Relaxed point defects in Ag2S3 (Fdd2)

Each is one defect in a periodic cell, named by the atoms that it adds and removes. Nearby atoms may have rearranged, and its site needn't be the most stable one. Unless it was free, the lattice is the bulk crystal's, which may come from another functional.

Sb in place of one S atom (Ag20S29Sb, charge -1), loosely relaxed in r2SCAN:
50
Lattice="-6.1408 8.2949 0 -6.1408 -8.2949 0 -6.1408 0 11.5891" pbc="T T T"
Ag -5.696 -4.849 0.074
Ag -6.587 4.835 0.074
S -9.208 -4.147 0.2
Ag -3.584 -0.722 1.18
Ag -8.691 0.717 1.177
S -4.434 -3.161 1.322
S -7.852 3.155 1.328
Sb -12.272 -0.038 1.634
Ag -6.676 -3.41 2.394
Ag -5.608 3.401 2.39
S -7.503 -0.97 2.497
S -4.764 0.967 2.502
S -9.217 4.142 2.551
Ag -8.371 -7.552 3.211
Ag -10.012 -0.741 3.236
S -7.896 -5.111 3.696
S -10.521 -3.187 3.683
S -6.134 -0.002 3.728
Ag -11.771 3.446 4.684
Ag -6.644 4.85 4.677
S -13.623 -1.038 4.876
S -10.942 1.033 4.864
S -9.22 -4.154 4.986
Ag -3.587 -0.616 5.734
Ag -8.703 0.619 5.751
S -7.898 3.117 5.901
S -10.519 5.181 5.9
S -12.277 -0.004 6.086
Ag -11.795 -4.848 6.972
Ag -6.615 -3.446 6.983
S -7.452 -1.017 7.062
S -4.828 1.019 7.058
S -9.208 4.15 7.142
Ag -9.692 -0.699 8.144
Ag -14.87 0.692 8.132
S -10.529 -3.139 8.219
S -14.027 3.135 8.216
S -6.135 -0.003 8.314
Ag -12.749 -3.438 9.306
Ag -11.805 3.433 9.308
S -13.604 -1.011 9.386
S -10.963 1.008 9.391
S -9.212 -4.158 9.46
Ag -15.877 -0.716 10.44
Ag -8.687 0.719 10.446
S -14.029 -5.138 10.527
S -10.534 5.138 10.533
S -12.286 -0.001 10.634
S -7.592 -1.152 11.558
S -16.977 1.138 11.579

Sb in place of one S atom (Ag20S29Sb, charge +1), loosely relaxed in r2SCAN:
50
Lattice="-6.1408 8.2949 0 -6.1408 -8.2949 0 -6.1408 0 11.5891" pbc="T T T"
Ag -5.658 -4.787 0.019
S -9.235 -4.161 0.187
S -10.872 1.164 0.155
Ag -3.576 -0.672 1.171
S -4.376 -3.114 1.271
Ag -8.702 0.705 1.258
S -7.878 3.132 1.306
Sb -12.268 -0.149 1.643
Ag -6.608 -3.313 2.326
Ag -5.632 3.345 2.306
S -9.202 4.173 2.513
S -7.439 -0.942 2.565
S -4.741 0.979 2.561
Ag -8.387 -7.497 3.179
Ag -9.859 -0.83 3.36
S -7.792 -5.097 3.536
S -10.534 -3.238 3.574
S -6.081 0.012 3.816
S -10.989 1.02 4.692
Ag -11.722 3.494 4.686
Ag -6.625 4.806 4.686
S -9.176 -4.217 4.785
S -13.629 -1.04 4.76
Ag -3.554 -0.644 5.793
Ag -8.782 0.677 5.778
S -12.322 0.041 5.947
S -7.919 3.123 5.928
S -10.526 5.198 5.956
Ag -11.848 -4.871 7.046
Ag -6.622 -3.438 7.017
S -7.493 -1.002 7.03
S -4.828 1.012 7.075
S -9.212 4.154 7.182
S -10.542 -3.145 8.202
Ag -9.678 -0.711 8.185
S -14.057 3.133 8.207
S -6.177 -0.004 8.291
Ag -14.954 0.683 8.251
Ag -12.777 -3.316 9.305
Ag -11.804 3.347 9.273
S -9.222 -4.149 9.459
S -10.941 0.955 9.462
S -13.681 -0.946 9.556
Ag -8.597 0.788 10.433
S -14.01 -5.095 10.522
S -10.559 5.105 10.507
Ag -16.007 -0.765 10.583
S -12.278 0.019 10.747
S -7.594 -1.158 11.575
Ag -12.805 4.796 11.569

Sb in place of one S atom (Ag20S29Sb, atomic moments summing to 0.6 μB), loosely relaxed in r2SCAN:
50
Lattice="-6.1408 8.2949 0 -6.1408 -8.2949 0 -6.1408 0 11.5891" pbc="T T T"
Ag -5.668 -4.777 0.01
S -10.855 1.148 0.075
S -9.225 -4.141 0.17
Ag -3.585 -0.655 1.132
Ag -8.696 0.685 1.231
S -4.385 -3.125 1.283
S -7.878 3.141 1.313
Sb -12.295 -0.167 1.571
Ag -5.643 3.406 2.341
Ag -6.609 -3.379 2.355
S -4.741 0.999 2.532
S -9.202 4.175 2.54
S -7.442 -0.959 2.55
Ag -2.278 0.729 3.267
Ag -9.829 -0.762 3.437
S -7.844 -5.107 3.6
S -10.528 -3.208 3.637
S -6.083 0.026 3.776
Ag -11.755 3.478 4.698
Ag -6.643 4.842 4.684
S -10.982 1.014 4.816
S -9.199 -4.2 4.88
S -13.64 -1.027 4.886
Ag -3.599 -0.621 5.795
Ag -8.746 0.668 5.806
S -7.916 3.124 5.911
S -10.527 5.19 5.95
S -12.302 0.021 6.085
Ag -11.837 -4.866 7.004
Ag -6.629 -3.428 7.007
S -7.471 -1.002 7.058
S -4.832 1.023 7.111
S -9.21 4.148 7.173
S -10.531 -3.15 8.182
Ag -9.694 -0.718 8.169
Ag -14.909 0.685 8.215
S -14.052 3.127 8.191
S -6.165 -0.003 8.33
Ag -11.8 3.373 9.236
Ag -12.76 -3.357 9.269
S -9.229 -4.167 9.443
S -10.954 0.974 9.424
S -13.642 -0.97 9.505
Ag -8.612 0.794 10.382
S -14.009 -5.091 10.505
Ag -15.969 -0.749 10.491
S -10.555 5.11 10.479
S -12.273 0.02 10.712
S -7.623 -1.172 11.465
Ag -12.777 4.758 11.55
